Relaxed structures: R-3m Sb(01-15) on I41/amd Mo2N(001)

4 cells of Sb(01-15) on 7 of Mo2N(001), with [3-411] along [120]; the film is strained by +3.0% and −2.8% in the plane and +0.1% along its normal. The learned potential PET-MAD placed the film on the substrate, for up to three pairs of terminations. DFT then relaxed up to 6 Å on each side of the interface, with the rest of the substrate held and the rest of the film rigid, and the same atoms of each slab alone.

The interface (Mo84N42Sb48), relaxed in r2SCAN+rVV10:
174
Lattice="4.2552 8.5105 0 -12.7657 4.2552 0 0 0 35.84" pbc="T T F"
N -4.282 2.052 6.703
N -0.026 2.052 6.703
N -8.537 6.308 6.703
N -4.282 6.308 6.703
N -0.026 6.308 6.703
N -8.537 10.563 6.703
N -4.282 10.563 6.703
Mo -6.408 2.256 6.998
Mo -2.152 2.256 6.998
Mo -8.524 4.224 7.045
Mo -4.269 4.224 7.045
Mo -0.014 4.224 7.045
Mo -10.663 6.511 6.998
Mo -6.408 6.511 6.998
Mo -2.152 6.511 6.998
Mo 2.103 6.511 6.998
Mo -8.524 8.479 7.045
Mo -4.269 8.479 7.045
Mo -0.014 8.479 7.045
Mo -6.408 10.767 6.998
Mo -8.524 12.735 7.045
Mo -10.663 4.263 8.755
Mo -6.408 4.263 8.755
Mo -2.152 4.263 8.755
Mo 2.103 4.263 8.755
Mo -6.407 8.518 8.755
Mo -2.152 8.518 8.755
Mo 2.103 8.518 8.755
Mo -4.285 2.08 8.872
Mo -0.029 2.08 8.872
Mo -8.54 6.335 8.872
Mo -4.285 6.335 8.872
Mo -0.029 6.335 8.872
Mo -8.54 10.59 8.872
Mo -4.285 10.59 8.872
N -2.166 2.107 8.994
N -10.676 6.362 8.994
N -6.421 6.362 8.994
N -2.166 6.362 8.994
N 2.089 6.362 8.994
N -6.421 10.617 8.994
N -2.166 10.617 8.994
Mo -0.034 0.022 10.799
Mo -8.544 4.277 10.799
Mo -4.289 4.277 10.799
Mo -0.034 4.277 10.799
Mo -8.544 8.533 10.799
Mo -4.289 8.533 10.799
Mo -0.034 8.532 10.799
N -10.688 4.256 10.88
N -6.433 4.256 10.88
N -2.177 4.256 10.88
N 2.078 4.256 10.88
N -6.433 8.511 10.88
N -2.177 8.511 10.88
N 2.078 8.511 10.88
Mo -6.366 2.131 11.064
Mo -2.11 2.131 11.064
Mo -10.621 6.386 11.064
Mo -6.366 6.386 11.064
Mo -2.11 6.386 11.064
Mo 2.145 6.386 11.064
Mo -6.366 10.641 11.064
Mo -4.287 2.131 12.732
Mo 0.02 2.123 12.722
Mo -8.552 6.381 12.697
Mo -4.257 6.384 12.709
Mo 0.025 6.384 12.689
Mo -8.541 10.639 12.721
Mo -4.233 10.634 12.736
N 0.004 4.246 12.901
N -12.755 4.254 12.922
N -8.503 4.254 12.894
N -4.241 4.257 12.892
N -8.49 8.512 12.904
N -4.246 8.5 12.883
N 0.016 8.51 12.884
Mo -6.373 4.218 12.962
Mo -2.117 4.247 12.973
Mo -10.642 4.272 12.977
Mo -10.626 8.511 12.958
Mo -6.376 8.52 12.972
Mo -2.115 8.539 12.967
Mo 2.156 8.483 12.972
Mo 2.124 6.391 14.743
Mo -6.379 2.139 14.76
N -4.238 2.137 14.835
N -0.011 2.122 14.812
Mo -10.635 6.364 14.796
N -8.514 6.382 14.767
N -4.252 6.384 14.798
N 0.006 6.385 14.752
N -8.492 10.643 14.812
N -4.263 10.644 14.834
Mo -6.403 6.394 14.922
Mo -2.101 6.36 14.905
Mo -2.115 2.143 14.995
Mo -8.508 4.253 14.991
Mo -4.237 4.254 14.989
Mo -0.011 4.25 15.011
Mo -8.459 8.519 15.012
Mo -4.269 8.514 14.978
Mo 0.032 8.535 14.972
Mo -6.382 10.636 14.983
Mo -12.726 4.259 15.068
Mo -10.617 8.533 16.715
Mo -2.117 8.572 16.734
N -6.363 2.128 16.79
Mo -6.351 4.209 16.765
Mo -10.584 4.346 16.843
Mo -2.133 4.263 16.839
Mo -8.374 6.349 16.82
N -10.585 6.417 16.815
N 2.122 6.369 16.762
Mo -0.106 6.472 16.8
Mo 2.073 8.437 16.807
Mo -6.322 8.499 16.818
Mo -4.092 2.092 16.885
Mo -0.009 2.213 16.903
Mo -4.225 6.397 16.854
Mo -8.415 10.574 16.891
Mo -4.374 10.646 16.882
N -6.309 6.394 16.978
N -2.159 6.385 16.965
N -2.041 2.082 17.099
N -6.403 10.665 17.096
Sb 0.044 4.447 18.649
Sb -4.313 4.267 18.711
Sb -8.511 8.401 18.692
Sb -8.409 4.213 18.765
Sb -4.102 8.523 18.783
Sb -0.121 8.524 18.799
Sb 3.375 7.588 19.234
Sb -11.698 5.288 19.37
Sb -2.019 2.59 21.009
Sb -6.342 9.372 21.013
Sb -2.071 10.228 21
Sb -10.452 8.062 21.139
Sb -4.523 3.924 21.618
Sb -0.358 4.908 21.55
Sb -8.817 3.116 21.661
Sb -8.953 10.489 21.86
Sb -11.717 4.604 22.814
Sb -7.427 5.702 22.828
Sb -3.221 6.711 22.768
Sb 1.005 7.77 22.81
Sb -5.72 7.941 23.509
Sb -1.558 8.944 23.526
Sb -1.549 1.449 23.58
Sb -9.967 6.778 23.644
Sb -4.397 3.184 24.833
Sb -0.142 4.248 24.833
Sb -8.652 9.567 24.833
Sb -4.397 10.63 24.833
Sb -6.977 4.359 25.607
Sb -2.721 5.423 25.607
Sb 1.534 6.487 25.607
Sb -6.977 11.806 25.607
Sb -1.349 0.747 26.637
Sb -9.86 6.066 26.637
Sb -5.605 7.13 26.637
Sb -1.35 8.193 26.637
Sb -3.93 1.91 27.372
Sb 0.326 2.974 27.372
Sb -8.185 8.293 27.372
Sb -3.93 9.357 27.372
Sb -6.817 3.699 28.48
Sb -2.562 4.762 28.48
Sb 1.693 5.826 28.48
Sb -6.817 11.145 28.48
Sb -9.372 4.875 29.192
Sb -5.117 5.939 29.192
Sb -0.861 7.002 29.192
Sb 3.394 8.066 29.192

The strained slab of R-3m Sb(01-15) alone (Sb48), relaxed in r2SCAN+rVV10:
48
Lattice="4.2552 8.5105 0 -12.7657 4.2552 0 0 0 24" pbc="T T F"
Sb -9.418 4.294 6.943
Sb -5.164 5.358 6.946
Sb -0.907 6.424 6.946
Sb 3.349 7.487 6.945
Sb -11.972 5.475 7.663
Sb -7.719 6.537 7.663
Sb -3.463 7.6 7.664
Sb 0.794 8.666 7.663
Sb -2.131 3.033 8.707
Sb -10.642 8.353 8.707
Sb -6.388 9.416 8.706
Sb -2.132 10.48 8.706
Sb -8.96 3.101 9.503
Sb -4.704 4.164 9.504
Sb -0.448 5.229 9.504
Sb -8.959 10.549 9.503
Sb -11.828 4.79 10.485
Sb -7.573 5.853 10.485
Sb -3.319 6.916 10.486
Sb 0.937 7.981 10.485
Sb -1.645 1.732 11.208
Sb -10.155 7.052 11.208
Sb -5.9 8.115 11.207
Sb -1.646 9.179 11.207
Sb -4.305 3.282 12.701
Sb -0.049 4.346 12.701
Sb -8.56 9.665 12.701
Sb -4.304 10.729 12.701
Sb -6.884 4.457 13.475
Sb -2.629 5.521 13.475
Sb 1.627 6.585 13.475
Sb -6.884 11.904 13.475
Sb -1.257 0.845 14.505
Sb -9.767 6.164 14.505
Sb -5.512 7.228 14.505
Sb -1.257 8.291 14.505
Sb -3.837 2.009 15.24
Sb 0.418 3.072 15.24
Sb -8.092 8.392 15.24
Sb -3.837 9.455 15.24
Sb -6.725 3.797 16.347
Sb -2.469 4.861 16.347
Sb 1.786 5.924 16.347
Sb -6.725 11.243 16.347
Sb -9.279 4.973 17.06
Sb -5.024 6.037 17.06
Sb -0.769 7.101 17.06
Sb 3.487 8.164 17.06
